Relaxed surfaces of GeSnSe4 (I-4)

Miller indices refer to the conventional cell with roughly a = 5.9 Å, c = 10.0 Å. A slab's termination, or an adsorbate's site, needn't be the most stable one. Unless it was free, the lattice is the bulk crystal's, which may come from another functional.

A (110) slab (8 Ge, 32 Se and 8 Sn atoms), relaxed in r2SCAN+rVV10:
48
Lattice="8.2649 0 0 0 10.1289 0 0 0 30.8097" pbc="T T F"
Se 0.38 8.661 7.497
Se 5.406 2.82 7.769
Se 2.556 5.401 8.166
Sn 2.832 8.024 8.415
Se 2.013 1.477 8.994
Se 6.284 6.375 8.989
Ge 0.019 0.189 9.132
Ge 4.596 4.68 9.129
Se 6.072 1.179 9.335
Sn 2.164 2.681 11.243
Sn 6.281 7.673 11.186
Se 8.212 3.938 11.304
Se 0.043 9.22 11.262
Se 4.326 4.019 11.377
Se 4.036 8.917 11.367
Se 2.01 6.417 13.186
Se 6.186 1.272 13.251
Ge 0.021 5.153 13.324
Ge 4.156 0.077 13.374
Se 2.139 1.307 13.404
Se 6.286 6.406 13.401
Se 0.126 3.934 15.345
Sn 6.204 2.621 15.411
Se 4.022 3.938 15.41
Sn 2.061 7.686 15.399
Se 4.243 9.002 15.4
Se 8.139 8.998 15.464
Se 1.979 1.341 17.409
Ge 4.109 5.142 17.436
Se 6.126 6.371 17.405
Ge 8.244 0.088 17.486
Se 6.254 1.353 17.624
Se 2.079 6.337 17.559
Se 4.229 3.853 19.442
Se 3.939 9.084 19.433
Se 8.222 4.156 19.548
Se 0.053 9.002 19.506
Sn 1.983 2.608 19.624
Sn 6.1 7.745 19.567
Se 2.193 6.243 21.475
Ge 8.246 5.254 21.678
Ge 3.669 9.745 21.681
Se 1.981 1.311 21.821
Se 6.252 6.542 21.816
Sn 5.433 2.96 22.394
Se 5.709 0.336 22.643
Se 2.858 7.884 23.041
Se 7.885 3.596 23.313

A (101) slab (6 Ge, 24 Se and 6 Sn atoms), relaxed in r2SCAN+rVV10 with the first 14 atoms held:
36
Lattice="5.8441 0 0 0 11.6939 0 0 0 29.466" pbc="T T F"
Se 1.513 5.45 12.202
Se 4.435 11.297 12.202
Se 1.591 1.829 13.277
Se 4.513 7.676 13.277
Ge 2.922 0.006 13.971
Ge 0 5.853 13.971
Se 4.331 4.12 14.509
Se 1.409 9.967 14.509
Sn 0 2.199 15.237
Sn 2.922 8.046 15.237
Se 4.254 0.317 15.898
Se 1.332 6.164 15.898
Se 1.513 2.53 17.264
Se 4.435 8.377 17.264
Se 0.885 7.627 7.062
Se 4.556 10.54 8.126
Se 1.548 5.557 8.209
Ge 5.79 8.689 8.922
Se 1.58 1.197 9.27
Ge 2.525 3.331 9.615
Se 4.157 7.245 9.858
Sn 3.003 10.953 10.114
Sn 5.76 5.33 10.177
Se 4.672 3.01 10.478
Se 1.326 9.15 10.801
Se 1.588 10.473 18.23
Se 4.489 4.915 18.456
Ge 5.684 2.972 18.864
Ge 2.968 8.752 19.102
Se 4.158 1.222 19.195
Se 1.652 6.982 19.877
Sn 5.828 11.231 20.07
Sn 3.373 5.145 20.826
Se 0.914 3.195 21.034
Se 4.331 9.359 20.993
Se 1.422 0.981 21.721

A (100) slab (5 Ge, 20 Se and 5 Sn atoms), relaxed in r2SCAN+rVV10 with the first 14 atoms held:
30
Lattice="5.8441 0 0 0 10.1289 0 0 0 29.0719" pbc="T T F"
Ge 0 0 11.653
Sn 2.922 2.532 11.653
Se 4.331 8.896 12.984
Se 1.591 6.297 13.062
Se 1.332 1.233 13.166
Se 4.435 3.832 13.243
Ge 2.922 5.064 14.575
Sn 0 7.597 14.575
Se 1.409 3.832 15.906
Se 4.513 1.233 15.984
Se 4.254 6.297 16.088
Se 1.513 8.896 16.165
Ge 0 0 17.497
Sn 2.922 2.532 17.497
Se 2.208 6.726 7.417
Se 3.783 8.475 7.433
Se 5.193 4.802 7.523
Sn 5.722 7.299 8.812
Ge 3.428 5.097 9.006
Se 1.665 3.701 9.709
Se 4.534 1.258 10.163
Se 1.396 8.985 10.155
Se 4.301 6.351 10.739
Se 4.467 8.854 18.881
Se 1.325 1.256 19.012
Se 1.29 6.122 18.963
Se 4.446 3.768 19.189
Ge 3.23 5.58 19.953
Sn 0.393 8.034 20.705
Se 4.164 6.536 21.778

A (112) slab (5 Ge, 20 Se and 5 Sn atoms), relaxed in r2SCAN+rVV10 with the first 12 atoms held:
30
Lattice="6.5365 0 0 0 8.2649 0 0 0 30.3036" pbc="T T F"
Se 4.361 6.144 13.544
Se 0.995 0.128 13.558
Se 0.925 4.004 13.643
Se 4.199 2.121 13.743
Ge 5.235 4.132 14.422
Sn 1.967 6.199 14.422
Se 1.749 2.011 16.745
Se 4.919 4.261 16.76
Se 4.849 8.136 16.845
Se 1.587 6.253 16.944
Ge 2.623 0 17.624
Sn 5.891 2.066 17.624
Se 3.528 2.493 6.861
Se 1.289 3.315 7.139
Se 3.748 6.359 7.363
Ge 4.99 4.265 7.634
Sn 1.962 5.194 8.711
Se 4.074 4.369 10.125
Se 0.428 1.967 10.349
Se 0.292 6.313 10.313
Se 3.556 8.197 10.384
Sn 4.565 2.092 11.232
Ge 1.355 8.238 11.219
Se 5.684 6.169 19.199
Se 2.365 8.263 20.027
Se 5.485 2.3 20.15
Se 2.111 3.965 20.624
Ge 6.356 4.485 20.68
Sn 3.595 6.074 20.651
Se 5.147 5.254 22.605
